Relaxed structures from a DFT study of N2 adsorbed on fluorinated monoclinic HfO2(001), with 7.6 bridging F per nm²

They can include metastable forms and reference structures, such as a clean host or a free molecule. Learned potentials proposed many of the starting structures, and made any amorphous part.

A slab (F16Hf32N2O56), relaxed in r2SCAN+rVV10 with the first 28 atoms held:
106
Lattice="10.179 0 0 0 10.3684 0 0 0 27" pbc="T T F"
F 4.031 1.17 5
F 9.121 1.17 5
F 4.032 6.354 5
F 9.121 6.354 5
O 4.256 3.743 5.235
O 9.346 3.743 5.235
O 4.256 8.927 5.235
O 9.346 8.927 5.235
F 1.398 0.967 5.609
F 6.487 0.967 5.609
F 1.398 6.151 5.609
F 6.488 6.151 5.609
Hf 3.034 4.912 6.149
Hf 8.123 4.912 6.149
Hf 3.034 10.096 6.149
Hf 8.123 10.096 6.149
Hf 0.001 2.387 6.374
Hf 5.09 2.387 6.374
Hf 0.001 7.572 6.374
Hf 5.09 7.572 6.374
O 1.676 3.53 6.748
O 6.765 3.53 6.748
O 1.676 8.714 6.748
O 6.765 8.714 6.748
O 3.606 1.24 7.465
O 8.695 1.24 7.466
O 3.606 6.424 7.466
O 8.695 6.424 7.465
O 4.037 3.888 7.77
O 9.127 3.889 7.769
O 4.036 9.073 7.773
O 9.128 9.073 7.77
O 0.854 1.597 8.264
O 5.941 1.597 8.265
O 0.852 6.783 8.263
O 5.943 6.781 8.262
Hf 2.461 2.774 8.666
Hf 7.55 2.773 8.664
Hf 2.458 7.96 8.668
Hf 7.55 7.957 8.665
Hf 4.707 0.227 9.115
Hf 9.802 0.224 9.116
Hf 4.707 5.411 9.112
Hf 9.796 5.411 9.112
O 1.269 4.218 9.45
O 6.361 9.404 9.447
O 6.356 4.215 9.451
O 1.273 9.401 9.459
O 3.139 1.325 10.058
O 8.231 1.324 10.056
O 3.139 6.51 10.056
O 8.229 6.509 10.054
O 3.616 3.844 10.345
O 8.703 3.847 10.342
O 8.71 9.029 10.345
O 3.618 9.032 10.356
O 0.396 0.949 10.959
O 5.484 0.948 10.958
O 0.398 6.139 10.951
O 5.483 6.135 10.95
Hf 2.053 4.947 11.285
Hf 7.138 4.944 11.285
Hf 2.06 10.134 11.304
Hf 7.14 10.124 11.286
Hf 4.29 2.397 11.739
Hf 9.377 2.398 11.731
Hf 4.295 7.585 11.739
Hf 9.393 7.588 11.736
O 0.814 3.568 12.119
O 5.908 3.564 12.13
O 0.835 8.746 12.134
O 5.927 8.728 12.112
O 2.712 1.294 12.648
O 7.788 1.283 12.64
O 2.71 6.474 12.642
O 7.811 6.466 12.635
O 3.154 3.941 12.921
O 8.247 3.934 12.923
O 8.256 9.12 12.926
O 3.171 9.133 12.956
O 5.05 1.67 13.673
O 10.13 1.672 13.654
O 5.077 6.82 13.651
O 10.16 6.847 13.666
Hf 1.648 2.781 14.005
Hf 6.754 2.777 14.013
Hf 6.764 7.945 14.006
Hf 1.673 7.964 14.027
Hf 3.708 0.284 14.321
Hf 8.797 0.267 14.262
Hf 3.716 5.446 14.259
Hf 8.809 5.45 14.257
F 5.374 9.353 14.719
F 0.285 4.23 14.773
F 5.37 4.214 14.778
F 0.282 9.414 14.764
O 2.384 1.406 15.174
O 7.56 1.423 15.185
O 2.494 6.608 15.185
O 7.584 6.606 15.183
F 2.747 3.971 15.39
F 7.827 3.986 15.39
F 2.734 9.167 15.43
F 7.817 9.173 15.394
N 4.725 0.838 16.579
N 5.08 1.117 17.572

A slab (F16Hf32N2O56), relaxed in r2SCAN+rVV10 with the first 28 atoms held:
106
Lattice="10.179 0 0 0 10.3684 0 0 0 27" pbc="T T F"
F 4.031 1.17 5
F 9.121 1.17 5
F 4.032 6.354 5
F 9.121 6.354 5
O 4.256 3.743 5.235
O 9.346 3.743 5.235
O 4.256 8.927 5.235
O 9.346 8.927 5.235
F 1.398 0.967 5.609
F 6.487 0.967 5.609
F 1.398 6.151 5.609
F 6.488 6.151 5.609
Hf 3.034 4.912 6.149
Hf 8.123 4.912 6.149
Hf 3.034 10.096 6.149
Hf 8.123 10.096 6.149
Hf 0.001 2.387 6.374
Hf 5.09 2.387 6.374
Hf 0.001 7.572 6.374
Hf 5.09 7.572 6.374
O 1.676 3.53 6.748
O 6.765 3.53 6.748
O 1.676 8.714 6.748
O 6.765 8.714 6.748
O 3.606 1.24 7.465
O 8.695 1.24 7.466
O 3.606 6.424 7.466
O 8.695 6.424 7.465
O 4.037 3.888 7.77
O 9.127 3.889 7.769
O 4.036 9.073 7.773
O 9.128 9.073 7.77
O 0.854 1.597 8.264
O 5.941 1.597 8.265
O 0.852 6.783 8.263
O 5.943 6.781 8.262
Hf 2.461 2.775 8.666
Hf 7.55 2.773 8.664
Hf 2.458 7.96 8.668
Hf 7.55 7.957 8.665
Hf 4.707 0.227 9.115
Hf 9.802 0.224 9.116
Hf 4.707 5.411 9.112
Hf 9.796 5.411 9.112
O 1.269 4.218 9.45
O 6.361 9.404 9.447
O 6.356 4.215 9.451
O 1.273 9.401 9.459
O 3.139 1.325 10.058
O 8.231 1.324 10.056
O 3.139 6.51 10.056
O 8.229 6.509 10.054
O 3.616 3.844 10.344
O 8.703 3.847 10.342
O 8.71 9.029 10.345
O 3.618 9.032 10.356
O 0.397 0.949 10.959
O 5.484 0.949 10.958
O 0.398 6.139 10.951
O 5.483 6.135 10.95
Hf 2.053 4.947 11.285
Hf 7.138 4.944 11.285
Hf 2.06 10.134 11.304
Hf 7.14 10.125 11.286
Hf 4.29 2.397 11.739
Hf 9.377 2.398 11.73
Hf 4.295 7.585 11.739
Hf 9.393 7.588 11.736
O 0.814 3.567 12.118
O 5.908 3.565 12.13
O 0.835 8.746 12.133
O 5.927 8.727 12.112
O 2.712 1.294 12.648
O 7.788 1.283 12.64
O 2.71 6.474 12.642
O 7.812 6.466 12.635
O 3.154 3.941 12.921
O 8.247 3.934 12.923
O 8.256 9.12 12.926
O 3.171 9.134 12.956
O 5.051 1.669 13.673
O 10.13 1.672 13.654
O 5.077 6.819 13.651
O 10.16 6.847 13.666
Hf 1.648 2.781 14.005
Hf 6.753 2.777 14.013
Hf 6.764 7.944 14.006
Hf 1.673 7.964 14.027
Hf 3.708 0.284 14.321
Hf 8.797 0.267 14.262
Hf 3.716 5.446 14.259
Hf 8.81 5.449 14.257
F 5.373 9.351 14.718
F 0.286 4.231 14.772
F 5.37 4.214 14.779
F 0.282 9.414 14.764
O 2.384 1.405 15.174
O 7.559 1.422 15.185
O 2.494 6.607 15.185
O 7.584 6.605 15.183
F 2.747 3.97 15.39
F 7.827 3.985 15.39
F 2.734 9.166 15.43
F 7.818 9.173 15.394
N 4.729 0.836 16.577
N 5.089 1.112 17.569
